Relaxed surfaces of Rb2ZnSiSe4 (I-42m)

Miller indices refer to the conventional cell with roughly a = 8.2 Å, c = 6.5 Å. A slab's termination, or an adsorbate's site, needn't be the most stable one. Unless it was free, the lattice is the bulk crystal's, which may come from another functional.

A (110) slab (6 Rb, 12 Se, 3 Si and 3 Zn atoms), relaxed in r2SCAN+rVV10:
24
Lattice="6.5025 0 0 3.2513 5.7859 0 0 0 33.2578" pbc="T T F"
Rb 6.589 2.777 8.248
Se 4.703 0.015 9.061
Si 3.244 0.019 10.846
Se 5.018 4.04 10.841
Se 1.769 1.769 10.876
Zn 9.743 5.774 10.855
Se 4.73 0.011 12.605
Rb 3.249 2.902 13.745
Rb 6.498 2.907 13.733
Se 1.47 0.012 14.864
Zn 3.243 0.012 16.629
Si 6.495 0.011 16.629
Se 5.017 1.777 16.629
Se 8.267 4.033 16.629
Se 1.47 0.012 18.394
Rb 3.249 2.902 19.513
Rb 6.498 2.907 19.525
Se 4.73 0.011 20.652
Si 3.244 0.019 22.412
Se 1.769 1.769 22.382
Se 5.018 4.04 22.417
Zn 9.743 5.774 22.402
Se 4.703 0.015 24.196
Rb 6.589 2.777 25.01

A (312) slab (24 Rb, 48 Se, 12 Si and 12 Zn atoms), relaxed in r2SCAN+rVV10 with the first 34 atoms held:
96
Lattice="13.2737 0 0 0.2659 16.2004 0 0 0 28.0477" pbc="T T F"
Se 2.636 6.594 11.999
Se 9.272 6.594 11.999
Rb 2.522 3.058 12.525
Rb 9.159 3.058 12.525
Rb 5.973 11.158 12.525
Rb 12.61 11.158 12.525
Se 5.714 7.804 13.235
Se 12.351 7.804 13.235
Se 2.728 10.263 13.221
Se 9.365 10.263 13.221
Zn 0 0 13.537
Zn 6.637 0 13.537
Si 3.451 8.1 13.537
Si 10.088 8.1 13.537
Se 1.135 13.857 13.668
Se 7.772 13.857 13.668
Se 4.228 0.477 14.024
Se 10.865 0.477 14.024
Rb 0.929 5.042 14.549
Rb 7.566 5.042 14.549
Rb 4.381 13.142 14.549
Rb 11.018 13.142 14.549
Se 4.321 4.146 15.246
Se 10.957 4.146 15.246
Se 0.67 1.688 15.26
Se 7.307 1.688 15.26
Si 5.044 1.984 15.562
Si 11.681 1.984 15.562
Zn 1.859 10.084 15.562
Zn 8.496 10.084 15.562
Se 2.728 7.74 15.693
Se 9.365 7.74 15.693
Se 6.087 10.561 16.048
Se 12.724 10.561 16.048
Rb 7.509 0.787 7.822
Se 5.225 3.071 7.964
Rb 11.793 12.717 7.962
Rb 3.144 6.437 8.291
Rb 9.445 6.731 8.423
Se 1.677 3.368 8.898
Se 8.767 3.545 9.185
Se 6.198 6.347 9.313
Se 12.655 6.414 9.253
Se 4.227 9.931 9.32
Se 10.817 9.946 9.419
Si 6.561 4.069 9.461
Si 0.125 4.436 9.88
Zn 3.383 11.915 10.018
Se 1.039 12.76 10.016
Se 7.561 12.781 10
Rb 4.223 0.899 10.333
Rb 1.072 9.168 10.326
Rb 7.438 9.155 10.292
Rb 11.038 0.929 10.437
Zn 9.716 11.704 10.428
Se 0.927 0.208 11.217
Se 7.567 0.212 11.195
Se 10.705 13.869 11.219
Se 4.114 13.9 11.256
Zn 5.114 6.1 11.55
Si 8.444 14.239 11.515
Si 1.866 14.251 11.541
Zn 11.622 6.225 11.566
Se 5.849 3.738 11.671
Se 12.456 3.846 11.794
Rb 2.698 15.179 16.59
Rb 9.308 15.235 16.558
Rb 5.912 7.192 16.702
Rb 12.541 7.245 16.726
Se 9.33 11.818 17.073
Se 2.55 11.8 17.258
Se 12.794 14.209 17.27
Zn 10.172 3.885 17.545
Zn 3.537 3.904 17.552
Si 7.088 11.91 17.594
Si 0.298 12.039 17.579
Se 4.315 1.58 17.725
Se 10.947 1.571 17.702
Se 6.33 14.066 17.671
Se 7.694 4.312 17.881
Se 1.066 4.413 17.918
Rb 0.712 1.224 18.908
Rb 7.452 1.159 19.014
Si 2.067 6.062 19.013
Si 8.625 5.914 19.088
Rb 10.372 9.416 19.244
Rb 4.104 9.493 19.224
Zn 11.397 13.46 19.169
Se 4.196 5.591 19.28
Se 10.788 5.568 19.286
Se 1.091 7.862 19.615
Zn 7.898 13.473 19.63
Se 12.872 11.652 19.72
Se 7.569 7.615 19.818
Se 7.029 11.253 19.795
Se 9.721 14.78 20.166

A (111) slab (10 Rb, 20 Se, 5 Si and 5 Zn atoms), relaxed in r2SCAN+rVV10 with the first 16 atoms held:
40
Lattice="10.4517 0 0 -4.0456 9.6369 0 0 0 26.7063" pbc="T T F"
Se -0.126 2.204 11.291
Se 4.325 8.9 11.291
Se 6.532 2.605 11.935
Rb 3.203 1.345 12.273
Si 8.429 1.345 12.273
Zn 1.18 6.163 12.273
Rb 6.406 6.163 12.273
Se 3.262 4.78 12.412
Se -0.901 5.426 13.452
Se 1.054 8.367 13.452
Se -2.739 8.768 14.096
Rb 1.18 2.689 14.434
Zn 6.406 2.689 14.434
Si -0.843 7.508 14.434
Rb 4.383 7.508 14.434
Se 8.487 1.306 14.574
Se 7.37 2.049 7.899
Rb 0.341 2.147 7.868
Rb 4.558 8.492 7.868
Zn 5.578 3.24 8.66
Se 3.253 2.688 9.215
Se 5.186 5.597 9.215
Se -2.356 8.514 9.309
Se 1.383 6.028 9.707
Rb -1.853 4.91 9.78
Rb 1.161 9.445 9.78
Si 3.248 4.789 10.12
Zn -3.85 9.507 10.684
Se 4.331 1.9 15.574
Se 6.331 4.908 15.574
Si 4.324 4.073 15.983
Se 2.581 5.232 16.427
Zn -2.757 8.78 16.583
Se -0.74 7.44 16.71
Rb -1.062 4.131 17.079
Rb 2.186 9.017 17.079
Se 1.192 1.385 17.68
Se 5.59 8.001 17.68
Si 9.677 0.515 18.16
Se 8.016 1.619 18.925

A (301) slab (10 Rb, 20 Se, 5 Si and 5 Zn atoms), relaxed in r2SCAN+rVV10 with the first 14 atoms held:
40
Lattice="8.1826 0 0 4.0913 10.5771 0 0 0 28.2638" pbc="T T F"
Rb 4.091 2.998 12.188
Si 8.183 2.998 12.188
Se 1.249 1.153 12.768
Se 6.934 8.115 12.98
Rb 4.091 5.996 13.446
Zn 8.183 5.996 13.446
Se 6.934 3.877 13.911
Se 5.34 0.263 14.123
Rb 4.091 8.995 14.703
Si 8.183 8.995 14.703
Se 9.431 7.149 15.283
Se 2.843 3.535 15.496
Zn 4.091 1.416 15.961
Rb 8.183 1.416 15.961
Rb 8.542 1.875 7.566
Se 2.902 6.864 7.921
Se 3.327 2.498 8.717
Zn 3.597 4.737 8.858
Se 5.337 9.49 9.14
Rb 8.138 7.059 9.489
Si 4.053 7.677 9.702
Se 5.238 5.849 10.388
Se 6.911 2.177 10.5
Rb 8.176 10.53 10.696
Zn 8.146 0.036 10.946
Se 10.926 8.54 11.406
Se 9.454 4.848 11.685
Se 6.932 9.907 16.459
Se 5.339 6.228 16.709
Rb 8.21 4.528 17.069
Si 4.096 4.35 17.214
Se 5.417 2.57 17.768
Se 11.07 9.336 17.978
Zn 4.069 7.178 18.547
Rb 8.204 7.73 18.557
Se 2.838 5.116 19.029
Si 4.47 10.044 19.338
Se 0.789 1.557 19.567
Se 5.359 8.351 20.42
Rb 3.88 2.218 20.593

A (312) slab (12 Rb, 24 Se, 6 Si and 6 Zn atoms), relaxed in r2SCAN+rVV10 with the first 18 atoms held:
48
Lattice="6.6369 0 0 0.2659 16.2004 0 0 0 28.0477" pbc="T T F"
Rb 0.929 5.042 11.999
Rb 4.381 13.142 11.999
Se 0.67 1.688 12.71
Se 4.321 4.146 12.696
Si 5.044 1.984 13.012
Zn 1.859 10.084 13.012
Se 2.728 7.74 13.143
Se 6.087 10.561 13.498
Rb 5.973 7.026 14.024
Rb 2.788 15.126 14.024
Se 2.529 11.772 14.734
Se 6.179 14.23 14.72
Zn 3.451 3.967 15.036
Si 0.266 12.067 15.036
Se 4.321 1.623 15.167
Se 1.043 4.444 15.523
Rb 0.929 0.909 16.048
Rb 4.381 9.009 16.048
Rb 4.526 0.976 7.714
Se 3.961 13.858 8.543
Se 1.013 0.387 8.692
Se 5.828 3.832 8.92
Si 2.193 14.708 9.384
Zn 4.889 5.842 9.487
Se 2.59 6.712 9.45
Rb 6.272 10.797 9.625
Rb 2.539 3.244 9.733
Se 2.838 10.324 10.704
Se 5.714 7.772 10.761
Zn 6.559 0.125 11.006
Si 3.456 8.13 11
Se 1.081 13.938 11.13
Se 4.189 0.508 11.431
Se 1.233 8.093 16.625
Se 4.14 5.599 16.821
Si 1.883 5.933 17.039
Zn 5.397 13.901 17.037
Se 6.213 11.632 17.171
Se 2.935 14.408 17.435
Rb 5.857 2.979 18.195
Si 3.941 16.092 18.45
Zn 6.65 7.804 18.695
Rb 2.593 11.065 18.667
Se 6.075 15.653 18.724
Se 2.727 1.753 18.964
Se 1.071 5.609 19.172
Se 5.032 8.983 19.727
Rb 4.165 5.945 20.401

A (323) slab (14 Rb, 28 Se, 7 Si and 7 Zn atoms), relaxed in r2SCAN+rVV10 with the first 22 atoms held:
56
Lattice="10.4517 0 0 1.1803 13.2877 0 0 0 26.4356" pbc="T T F"
Se 9.145 3.812 11.127
Zn 5.226 11.337 11.172
Rb 10.452 11.337 11.172
Se 5.352 4.103 11.828
Rb 2.023 2.804 11.956
Si 7.249 2.804 11.956
Se 3.144 10.418 12.216
Se 3.919 0.033 12.694
Se 2.081 6.17 12.652
Rb 5.226 7.558 12.739
Zn 10.452 7.558 12.739
Se 0.126 0.324 13.395
Si 3.203 12.313 13.523
Rb 8.429 12.313 13.523
Se 8.37 6.639 13.783
Se 7.307 2.391 14.22
Zn 5.226 3.779 14.307
Rb 10.452 3.779 14.307
Se 10.325 9.541 14.262
Se 6.532 9.832 14.963
Rb 3.203 8.533 15.091
Si 8.429 8.533 15.091
Rb 9.144 3.199 7.601
Se 6.004 4.452 7.662
Se 9.036 11.158 7.914
Rb 2.148 10.394 8.429
Zn 4.19 5.467 8.569
Se 5.317 11.757 8.732
Rb 4.217 1.891 8.969
Se 1.879 4.766 9.101
Si 7.319 10.93 9.129
Se 0.8 0.533 9.317
Se 3.886 7.673 9.636
Rb 7.456 6.557 9.84
Se 10.587 7.971 10.291
Zn 9.513 1.456 10.432
Si 1.987 6.642 10.389
Se 7.154 0.886 10.721
Se 7.305 9.967 11.148
Se 3.153 2.789 15.377
Se 5.128 5.787 15.819
Se 3.286 11.832 15.773
Zn 1.25 13.172 15.783
Rb 5.139 0.02 15.978
Si 3.143 4.874 16.109
Se 1.39 5.91 16.776
Se 9.623 12.175 16.826
Rb 8.171 4.774 17.038
Se 10.431 1.862 17.406
Se 8.435 8.122 17.357
Zn 6.255 9.247 17.35
Si 8.445 0.926 17.661
Rb 1.108 9.371 17.847
Se 6.722 1.895 18.479
Se 4.45 9.701 18.651
Rb 3.819 12.943 18.949

A (100) slab (6 Rb, 12 Se, 3 Si and 3 Zn atoms), relaxed in r2SCAN+rVV10:
24
Lattice="6.5025 0 0 0 8.1826 0 0 0 26.5799" pbc="T T F"
Se 1.79 1.26 7.958
Se 4.712 6.923 7.958
Zn 0 0 9.143
Rb 0 4.091 9.128
Si 3.251 0 9.188
Rb 3.251 4.091 9.398
Se 4.744 1.256 10.439
Se 1.758 6.926 10.439
Se 1.471 2.844 12.04
Se 5.032 5.339 12.04
Rb 0 0 13.29
Rb 3.251 0 13.29
Si 0 4.091 13.29
Zn 3.251 4.091 13.29
Se 5.032 2.844 14.54
Se 1.471 5.339 14.54
Se 1.758 1.256 16.141
Se 4.744 6.926 16.141
Rb 3.251 4.091 17.182
Zn 0 0 17.437
Si 3.251 0 17.392
Rb 0 4.091 17.451
Se 4.712 1.26 18.622
Se 1.79 6.923 18.622

A (213) slab (24 Rb, 48 Se, 12 Si and 12 Zn atoms), relaxed in r2SCAN+rVV10 with the first 38 atoms held:
96
Lattice="13.2737 0 0 1.5927 17.5877 0 0 0 27.1433" pbc="T T F"
Se 2.316 2.407 11.68
Se 8.953 2.407 11.68
Rb 5.708 3.54 11.734
Rb 12.344 3.54 11.734
Zn 3.185 12.334 11.734
Zn 9.822 12.334 11.734
Si 1.593 0.457 12.666
Si 8.23 0.457 12.666
Rb 5.708 9.251 12.666
Rb 12.344 9.251 12.666
Se 4.001 6.277 12.926
Se 10.638 6.277 12.926
Se 2.316 10.342 12.976
Se 8.953 10.342 12.976
Se 5.967 0.389 13.083
Se 12.603 0.389 13.083
Se 2.316 13.828 13.545
Se 8.953 13.828 13.545
Zn 1.593 6.167 13.599
Zn 8.23 6.167 13.599
Rb 5.708 14.961 13.599
Rb 12.344 14.961 13.599
Rb 4.115 3.084 14.531
Rb 10.752 3.084 14.531
Si 1.593 11.877 14.531
Si 8.23 11.877 14.531
Se 2.409 0.11 14.791
Se 9.045 0.11 14.791
Se 0.724 4.175 14.84
Se 7.36 4.175 14.84
Se 5.967 11.809 14.948
Se 12.603 11.809 14.948
Se 0.724 7.661 15.41
Se 7.36 7.661 15.41
Zn 0 0 15.463
Zn 6.637 0 15.463
Rb 4.115 8.794 15.463
Rb 10.752 8.794 15.463
Se 12.052 14.267 7.622
Rb 10.204 17.247 7.805
Rb 1.667 2.345 8.309
Rb 7.142 4.149 8.591
Se 11.768 1.051 8.734
Se 5.447 1.07 8.956
Si 4.715 11.928 9.122
Si 11.146 13.209 9.227
Se 3.804 4.879 9.332
Se 10.56 4.997 9.354
Rb 7.43 9.621 9.413
Se 2.591 12.696 9.368
Se 9.004 12.726 9.396
Rb 0.992 9.827 9.496
Zn 12.277 6.622 9.833
Se 4.048 8.558 9.81
Se 10.701 8.506 9.851
Rb 14.189 15.578 10.114
Rb 7.344 15.49 10.429
Zn 3.812 0.807 10.536
Zn 10.368 0.849 10.497
Si 3.401 6.602 10.654
Si 9.772 6.596 10.828
Se 12.224 12.515 11.039
Se 7.53 6.57 11.167
Se 0.982 6.665 11.168
Se 5.63 12.355 11.184
Se 3.983 16.503 11.163
Se 10.592 16.469 11.191
Se 10.771 5.759 15.954
Si 13.02 5.754 16.205
Si 6.86 5.711 16.507
Se 9.141 11.539 16.588
Rb 10.789 14.382 16.603
Se 14.133 15.505 16.629
Se 2.346 11.395 16.667
Se 7.349 15.566 16.744
Se 5.656 1.578 17.139
Se 4.758 5.648 17.219
Zn 13.237 11.38 17.237
Zn 6.744 11.566 17.186
Se 12.321 1.486 17.259
Rb 8.864 2.257 17.724
Rb 4.094 14.014 17.658
Si 6.309 17.263 17.724
Si 13.102 17.079 17.774
Rb 2.286 2.93 17.906
Zn 10.55 5.577 18.26
Se 13.029 5.497 18.526
Se 8.162 5.463 18.585
Rb 1.848 8.41 18.688
Se 11.986 9.763 18.678
Rb 8.297 8.885 18.813
Se 4.625 17.157 19.018
Se 11.415 16.772 19.053
Se 12.072 12.156 19.2
Se 5.975 11.437 19.3
Rb 8.731 13.344 19.69

A (101) slab (6 Rb, 12 Se, 3 Si and 3 Zn atoms), relaxed in r2SCAN+rVV10 with the first 8 atoms held:
24
Lattice="6.6369 0 0 1.5927 6.4429 0 0 0 29.6187" pbc="T T F"
Se 2.316 3.399 13.041
Si 1.593 1.247 13.42
Rb 5.708 4.468 13.42
Se 5.967 1.061 13.8
Se 2.409 0.3 15.354
Zn 0 0 15.966
Rb 4.115 3.221 15.966
Se 7.36 4.177 16.578
Se 5.644 5.566 7.686
Rb 0.979 0.692 7.979
Se 2.489 3.653 8.774
Si 4.679 3.964 8.758
Se 5.629 2.74 10.344
Rb 7.33 5.79 10.841
Zn 3.156 2.469 10.97
Se 2.306 0.23 11.412
Se 5.784 1 18.038
Si 6.607 5.319 18.456
Se 4.339 5.134 18.69
Rb 2.455 2.012 18.816
Se 7.398 4.458 20.403
Zn 5.052 3.785 20.629
Rb 0.467 0.941 21.903
Se 3.944 2.251 21.872
